Relaxed structures: Ni2Ge on Ga2AsSb(110)

The contact is strained to fit the semiconductor's face, in one or more orientations, and the learned potential PET-MAD chose the terminations. DFT then relaxed each cell, with the semiconductor's middle held.

A periodic cell with two interfaces (As18Ga43Ge32Ni72Sb21), relaxed in r2SCAN:
186
Lattice="4.1757 5.9053 0 -8.3514 5.9053 0 -4.2547 1.5273 43.9101" pbc="T T T"
Sb -2.088 1.476 1.044
Ga -4.176 5.803 1.044
Ga 0 5.803 1.044
Sb -6.264 7.381 1.044
Sb -2.088 7.381 1.044
Ga -4.176 11.708 1.044
Ga -2.088 3.055 3.132
As -4.176 4.429 3.132
As 0 4.429 3.132
Ga -6.264 8.96 3.132
Ga -2.088 8.96 3.132
As -4.176 10.334 3.132
Sb -2.088 1.476 5.22
Ga -8.351 5.803 5.22
Ga -4.176 5.803 5.22
Ga 0 5.803 5.22
Sb -6.264 7.381 5.22
Sb -2.088 7.381 5.22
Ga -2.119 3.033 7.314
As -4.182 4.441 7.322
As -0.019 4.392 7.262
Ga -2.079 8.947 7.331
Ga -6.247 8.986 7.297
As -4.151 10.352 7.293
Ga -0.028 5.715 9.339
Ga -8.287 5.899 9.314
Sb -2.133 1.408 9.368
Ga -4.209 5.829 9.405
Sb -2.07 7.341 9.423
Sb -6.226 7.476 9.418
As -4.075 10.416 11.343
Ga -2.227 3.068 11.367
As -0.063 4.283 11.357
Ga -2.03 9.01 11.432
As -4.196 4.562 11.546
Ga -6.163 8.999 11.566
Ga -0.452 5.354 13.528
Sb 1.092 7.591 13.453
Ga -7.839 5.088 13.741
Ga -5.526 8.188 13.776
Sb -2.164 8.036 14.012
Ga -4.249 5.063 14.196
Sb -8.33 7.901 14.482
Ga -6.102 10.765 14.739
Ni -2.091 5.774 15.275
Ni -4.21 2.865 15.387
Ni -6.289 4.303 15.358
Ni -4.17 7.208 15.366
Ni 0.027 4.285 15.569
Ni -2.1 1.295 15.657
Ni -8.331 5.755 16.1
Ni -6.273 8.665 16.107
Ge -2.133 3.603 16.471
Ge -6.112 6.381 16.556
Ge -0.057 6.516 16.576
Ge -4.07 9.351 16.593
Ni -4.128 5.013 16.829
Ni -2.062 7.951 16.843
Ni -8.555 8.116 17.081
Ni -6.467 11.048 17.128
Ni -6.655 4.548 17.899
Ni -4.554 7.493 17.91
Ni -2.579 1.703 18.021
Ni -0.514 4.613 18.001
Ge -4.761 3.229 18.219
Ge -2.674 6.171 18.242
Ge -9.042 6.248 18.376
Ge -6.963 9.185 18.394
Ni -2.691 3.968 19.048
Ni -6.853 6.904 18.974
Ni -0.594 6.917 19.034
Ni -4.772 9.86 19.006
Ni -4.761 5.429 19.54
Ni -2.674 8.383 19.533
Ni -8.941 8.382 19.707
Ni -6.86 11.346 19.714
Ge -6.895 4.726 20.263
Ge -0.677 4.755 20.345
Ge -4.811 7.677 20.271
Ge -2.766 1.808 20.356
Ni -4.676 3.152 20.652
Ni -8.773 6.053 20.729
Ni -2.586 6.111 20.663
Ni -6.691 9.008 20.74
Ni -6.377 6.572 21.621
Ni -4.283 9.522 21.628
Ni -2.245 3.656 21.669
Ni -0.161 6.6 21.666
Ge -4.147 4.993 21.97
Ge -8.284 7.917 22.035
Ge -2.058 7.951 21.974
Ge -6.191 10.873 22.034
Ni -2.097 1.333 22.711
Ni -6.265 4.281 22.703
Ni -0.005 4.279 22.714
Ni -4.178 7.229 22.706
Ni -4.19 2.809 23.295
Ni -8.347 5.751 23.346
Ni -2.102 5.766 23.297
Ni -6.258 8.704 23.35
Ge -2.069 3.531 24.045
Ge -6.183 6.436 23.993
Ge 0.013 6.48 24.043
Ge -4.102 9.393 24.002
Ni -4.275 5.088 24.374
Ni -2.194 8.044 24.379
Ni -8.53 8.092 24.379
Ni -6.438 11.05 24.374
Ni -6.693 4.579 25.3
Ni -4.603 7.536 25.303
Ni -2.619 1.698 25.361
Ni -0.521 4.652 25.371
Ge -4.816 3.254 25.743
Ge -2.73 6.211 25.75
Ge -9.059 6.254 25.694
Ge -6.967 9.209 25.686
Ni -6.88 6.93 26.293
Ni -4.786 9.876 26.321
Ni -2.697 3.976 26.481
Ni -0.615 6.925 26.498
Ni -4.798 5.453 27.017
Ni -8.972 8.416 27.003
Ni -2.702 8.402 27.044
Ni -6.893 11.371 26.983
Ge -6.979 4.774 27.642
Ge -4.888 7.738 27.653
Ge -2.718 1.773 27.777
Ge -0.63 4.744 27.801
Ni -8.886 6.102 28.026
Ni -6.774 9.109 28.015
Ni -4.596 3.114 28.118
Ni -2.541 6.058 28.133
Ni -6.526 6.666 28.876
Ni -4.383 9.596 28.964
Ni -2.101 3.552 29.163
Ni -0.008 6.533 29.198
Ge -2.014 7.921 29.437
Ge -8.459 8.03 29.442
Ge -4.091 4.942 29.477
Ge -6.354 11.025 29.519
Ni -6.302 4.308 29.967
Ni -4.24 7.238 29.983
Ni -6.316 8.72 30.374
Ni -8.379 5.798 30.454
Ni -4.222 2.796 30.647
Ni -8.413 10.281 30.633
Ni -2.122 5.839 30.653
Ni -10.488 7.28 30.745
Ga -6.189 6.409 31.267
Sb -4.232 9.447 31.575
Ga -0.087 6.564 31.841
Sb -2.211 3.648 31.978
Ga -5.609 3.657 32.258
Ga -3.539 6.736 32.285
Ga -8.872 6.877 32.493
Sb -7.317 9.105 32.578
Ga -6.234 4.622 34.411
As -0.094 6.079 34.475
Ga -2.111 4.623 34.555
As -4.154 6.057 34.608
As -8.482 5.803 34.65
Ga -6.471 10.502 34.654
Ga -8.453 7.28 36.627
Ga -0.105 7.353 36.614
Sb -6.37 8.849 36.643
Sb -10.508 8.886 36.585
Sb -2.126 8.999 36.564
Ga -4.187 7.414 36.667
Ga -6.343 4.582 38.69
Ga -2.167 4.582 38.69
As -8.43 5.956 38.69
As -4.255 5.956 38.69
Ga -6.343 10.488 38.69
As -8.43 11.862 38.69
Ga -8.43 7.33 40.778
Ga -4.255 7.33 40.778
Ga -0.079 7.33 40.778
Sb -10.518 8.909 40.778
Sb -6.343 8.909 40.778
Sb -2.167 8.909 40.778
Ga -6.343 4.582 42.866
Ga -2.167 4.582 42.866
As -8.43 5.956 42.866
As -4.255 5.956 42.866
Ga -6.343 10.488 42.866
As -8.43 11.862 42.866

A periodic cell with two interfaces (As18Ga39Ge31Ni63Sb21), relaxed in r2SCAN:
172
Lattice="4.1757 5.9053 0 -8.3514 5.9053 0 2.1765 -3.0496 42.229" pbc="T T T"
Sb -2.088 1.476 1.044
Ga -4.176 5.803 1.044
Ga 0 5.803 1.044
Ga 4.176 5.803 1.044
Sb -6.264 7.381 1.044
Sb -2.088 7.381 1.044
Ga -2.088 3.055 3.132
Ga 2.088 3.055 3.132
As -4.176 4.429 3.132
As 0 4.429 3.132
Ga -2.088 8.96 3.132
As -4.176 10.334 3.132
Ga 0 -0.103 5.22
Sb -2.088 1.476 5.22
Ga -4.176 5.803 5.22
Ga 0 5.803 5.22
Sb -6.264 7.381 5.22
Sb -2.088 7.381 5.22
Ga -2.086 3.038 7.345
Ga 2.066 3.081 7.273
As -4.171 4.413 7.275
As -0.005 4.447 7.327
Ga -2.091 8.956 7.315
As -4.193 10.339 7.301
Ga -0.064 -0.043 9.348
Ga -4.178 5.818 9.309
Sb -6.275 7.341 9.288
Sb -2.053 7.332 9.379
Sb -2.119 1.559 9.526
Ga 0.05 5.769 9.473
Ga 2.081 3.033 11.302
Ga -2.095 9.051 11.315
As 4.148 4.406 11.354
As -4.231 4.555 11.421
As 0.069 4.442 11.611
Ga -2.149 3.153 11.69
Sb 1.503 1.572 13.461
Ga -4.413 5.955 13.5
Sb 0.786 7.703 13.682
Sb -2.468 7.908 13.671
Ga 4.348 4.885 13.788
Ga 1.323 5.035 13.803
Ni 0.976 3.304 15.463
Ni -6.548 5.716 15.497
Ge -4.454 4.533 15.625
Ge -1.152 4.779 15.573
Ni -2.897 6.37 15.626
Ni -3.385 9.194 15.632
Ge -0.575 1.511 15.691
Ge 2.98 2.005 15.742
Ni 3.047 5.07 15.695
Ni -0.873 8.146 15.668
Ni -2.49 2.844 15.756
Ni 0.792 6.177 15.841
Ge 0.532 -0.844 17.439
Ni 1.16 1.511 17.474
Ni -5.731 3.965 17.531
Ge 1.355 4.687 17.515
Ni -4.747 6.4 17.476
Ge -2.677 7.797 17.513
Ge -3.679 1.98 17.602
Ni -0.656 3.357 17.562
Ni -3.05 4.408 17.62
Ni -1.074 6.076 17.583
Ni -1.581 0.847 17.676
Ni 3.212 3.249 17.654
Ni 1.675 -0.247 19.395
Ge -0.265 1.617 19.443
Ge 2.947 1.75 19.427
Ni 1.257 3.417 19.447
Ge -4.539 4.621 19.438
Ni -2.975 6.416 19.411
Ni -2.417 2.609 19.459
Ge -1.316 4.703 19.451
Ni 3.243 5.121 19.485
Ni 0.744 6.062 19.469
Ni -0.948 8.112 19.463
Ni -3.348 9.089 19.458
Ge 0.546 -0.985 21.33
Ni -1.532 0.959 21.322
Ni 1.164 1.399 21.343
Ge -3.669 1.958 21.331
Ni 3.168 3.124 21.321
Ni -0.55 3.412 21.33
Ni -5.678 3.897 21.349
Ni -3.032 4.337 21.309
Ge 1.492 4.794 21.336
Ni -1.037 6.068 21.346
Ni -4.736 6.357 21.312
Ge -2.698 7.753 21.319
Ni 1.79 -0.334 23.206
Ge -0.328 1.663 23.205
Ge 2.914 1.749 23.201
Ni -2.477 2.663 23.232
Ni 1.239 3.435 23.223
Ge -4.443 4.571 23.234
Ge -1.256 4.688 23.233
Ni 3.245 5.175 23.2
Ni 0.776 6.104 23.217
Ni -2.903 6.359 23.192
Ni -0.947 8.085 23.226
Ni -3.396 9.038 23.218
Ge 0.549 -1.013 25.05
Ni 1.162 1.395 25.036
Ni -1.571 0.994 25.076
Ge -3.707 1.992 25.138
Ni 3.118 3.148 25.059
Ni -0.548 3.415 25.128
Ni -5.633 3.878 25.139
Ni -3.021 4.376 25.138
Ge 1.482 4.83 25.116
Ni -4.696 6.373 25.075
Ge -2.644 7.7 25.093
Ni -0.971 6.024 25.151
Ni 4.928 3.157 26.825
Ni 1.728 -0.325 26.897
Ge -0.273 1.603 26.926
Ge 2.86 1.75 26.939
Ni -2.376 2.691 26.927
Ni 3.253 5.101 26.887
Ni 1.224 3.459 27.011
Ni -2.898 6.28 26.961
Ni -0.974 8.132 27.044
Ge -1.104 4.699 27.141
Ni 0.814 6.115 27.06
Ge -4.508 4.517 27.167
Ni 1.143 1.266 28.733
Ni -1.444 0.848 28.758
Ni 3.313 3.182 28.805
Ni -4.853 6.287 28.797
Ge -3.018 7.768 28.791
Ge -3.459 2.019 28.887
Ni -6.38 4.084 28.854
Ni -2.7 4.35 28.877
Ge 1.573 4.731 28.942
Ni -1.101 6.448 28.913
Sb 0.124 -0.662 30.063
Ga 2.452 1.92 30.549
Ga -1.414 2.256 30.587
Sb -4.434 4.588 30.633
Sb -0.475 4.692 30.594
Ga -1.398 8.127 30.689
Ga 0.06 -0.021 32.721
As -2.022 1.378 32.847
As 2.16 1.372 32.938
Ga -4.123 5.907 32.906
Ga 0.044 5.917 32.87
As -2.034 7.287 32.929
Ga -1.983 2.728 34.928
Sb -4.068 4.299 34.946
Sb 0.09 4.32 34.928
Sb 4.276 4.354 34.867
Ga 2.193 2.792 34.969
Ga -2.005 8.68 34.962
Ga 0.089 0.005 37.009
As -1.999 1.38 37.009
As 2.177 1.38 37.009
Ga -4.087 5.911 37.009
Ga 0.089 5.911 37.009
As -1.999 7.285 37.009
Ga -1.999 2.753 39.097
Ga 2.177 2.753 39.097
Sb -4.087 4.332 39.097
Sb 0.089 4.332 39.097
Sb 4.264 4.332 39.097
Ga -1.999 8.658 39.097
Ga 0.089 0.005 41.185
As -1.999 1.38 41.185
As 2.177 1.38 41.185
Ga -4.087 5.911 41.185
Ga 0.089 5.911 41.185
As -1.999 7.285 41.185
